Relaxed structures: P42/mnm GeO2(100) on P-3m1 BaMg2P2(10-11)

6 cells of GeO2(100) on 2 of BaMg2P2(10-11), with [010] along [1-210]; the film is strained by −1.1% and −1.9% in the plane and +1.6% along its normal. The learned potential PET-MAD placed the film on the substrate, for up to three pairs of terminations. DFT then relaxed up to 6 Å on each side of the interface, with the rest of the substrate held and the rest of the film rigid, and the same atoms of each slab alone.

The strained slab of P42/mnm GeO2(100) alone (48 Ge and 96 O atoms), relaxed in r2SCAN+rVV10:
144
Lattice="4.35 0 0 0 16.9263 0 0 0 30.72" pbc="T T F"
O 1.065 1.006 6.586
O 1.064 3.827 6.584
O 1.063 6.651 6.584
O 1.065 9.473 6.584
O 1.066 12.294 6.585
O 1.068 15.113 6.585
Ge 1.614 2.417 7.553
Ge 1.614 5.239 7.552
Ge 1.614 8.062 7.552
Ge 1.615 10.884 7.553
Ge 1.617 13.703 7.554
Ge 1.616 16.523 7.554
O 2.701 1.008 8.31
O 2.699 3.829 8.31
O 2.699 6.65 8.309
O 2.701 9.472 8.309
O 2.703 12.293 8.31
O 2.704 15.113 8.307
O 0.452 2.418 8.973
O 0.452 5.24 8.972
O 0.451 8.06 8.971
O 0.452 10.881 8.973
O 0.453 13.701 8.974
O 0.452 16.524 8.974
Ge 3.865 1.009 9.771
Ge 3.865 3.83 9.77
Ge 3.865 6.65 9.769
Ge 3.866 9.47 9.77
Ge 3.866 12.292 9.771
Ge 3.866 15.113 9.77
O 2.992 2.42 10.606
O 2.989 5.24 10.604
O 2.99 8.06 10.605
O 2.992 10.881 10.606
O 2.994 13.703 10.608
O 2.994 16.523 10.608
O 0.818 1.007 11.166
O 0.816 3.828 11.167
O 0.82 6.65 11.164
O 0.817 9.471 11.167
O 0.818 12.292 11.165
O 0.815 15.113 11.168
Ge 1.691 2.417 12.006
Ge 1.691 5.239 12.006
Ge 1.691 8.059 12.006
Ge 1.691 10.881 12.006
Ge 1.691 13.702 12.006
Ge 1.691 16.523 12.006
O 2.547 1.01 12.865
O 2.547 3.831 12.865
O 2.547 6.652 12.865
O 2.547 9.473 12.865
O 2.547 12.294 12.865
O 2.547 15.116 12.865
O 0.372 2.421 13.383
O 0.372 5.242 13.383
O 0.372 8.063 13.383
O 0.372 10.885 13.383
O 0.372 13.706 13.383
O 0.372 16.527 13.383
Ge 3.866 1.007 14.242
Ge 3.866 3.828 14.242
Ge 3.866 6.649 14.242
Ge 3.866 9.47 14.242
Ge 3.866 12.291 14.242
Ge 3.866 15.112 14.242
O 3.01 2.415 15.101
O 3.01 5.236 15.101
O 3.01 8.057 15.101
O 3.01 10.878 15.101
O 3.01 13.699 15.101
O 3.01 16.52 15.101
O 0.835 1.004 15.62
O 0.835 3.825 15.62
O 0.835 6.646 15.62
O 0.835 9.468 15.62
O 0.835 12.289 15.62
O 0.835 15.11 15.62
Ge 1.691 2.417 16.478
Ge 1.691 5.239 16.478
Ge 1.691 8.059 16.478
Ge 1.691 10.881 16.478
Ge 1.691 13.702 16.478
Ge 1.691 16.523 16.478
O 2.547 1.01 17.337
O 2.547 3.831 17.337
O 2.547 6.652 17.337
O 2.547 9.473 17.337
O 2.547 12.294 17.337
O 2.547 15.116 17.337
O 0.372 2.421 17.855
O 0.372 5.242 17.855
O 0.372 8.063 17.855
O 0.372 10.885 17.855
O 0.372 13.706 17.855
O 0.372 16.527 17.855
Ge 3.866 1.007 18.714
Ge 3.866 3.828 18.714
Ge 3.866 6.649 18.714
Ge 3.866 9.47 18.714
Ge 3.866 12.291 18.714
Ge 3.866 15.112 18.714
O 2.998 2.418 19.557
O 2.998 5.239 19.557
O 2.998 8.06 19.557
O 2.998 10.881 19.557
O 2.998 13.702 19.557
O 2.998 16.523 19.557
O 0.824 1.008 20.114
O 0.824 3.829 20.114
O 0.824 6.65 20.114
O 0.824 9.471 20.114
O 0.824 12.292 20.114
O 0.824 15.113 20.114
Ge 1.695 2.417 20.952
Ge 1.695 5.238 20.952
Ge 1.695 8.059 20.952
Ge 1.695 10.88 20.952
Ge 1.695 13.701 20.952
Ge 1.695 16.523 20.952
O 2.634 1.007 21.752
O 2.634 3.828 21.752
O 2.634 6.649 21.752
O 2.634 9.47 21.752
O 2.634 12.291 21.752
O 2.634 15.113 21.752
O 0.531 2.418 22.416
O 0.531 5.239 22.416
O 0.531 8.06 22.416
O 0.531 10.881 22.416
O 0.531 13.702 22.416
O 0.531 16.523 22.416
Ge 3.798 1.006 23.175
Ge 3.798 3.827 23.175
Ge 3.798 6.648 23.175
Ge 3.798 9.469 23.175
Ge 3.798 12.29 23.175
Ge 3.798 15.111 23.175
O 3.258 2.417 24.152
O 3.258 5.238 24.152
O 3.258 8.059 24.152
O 3.258 10.88 24.152
O 3.258 13.701 24.152
O 3.258 16.522 24.152
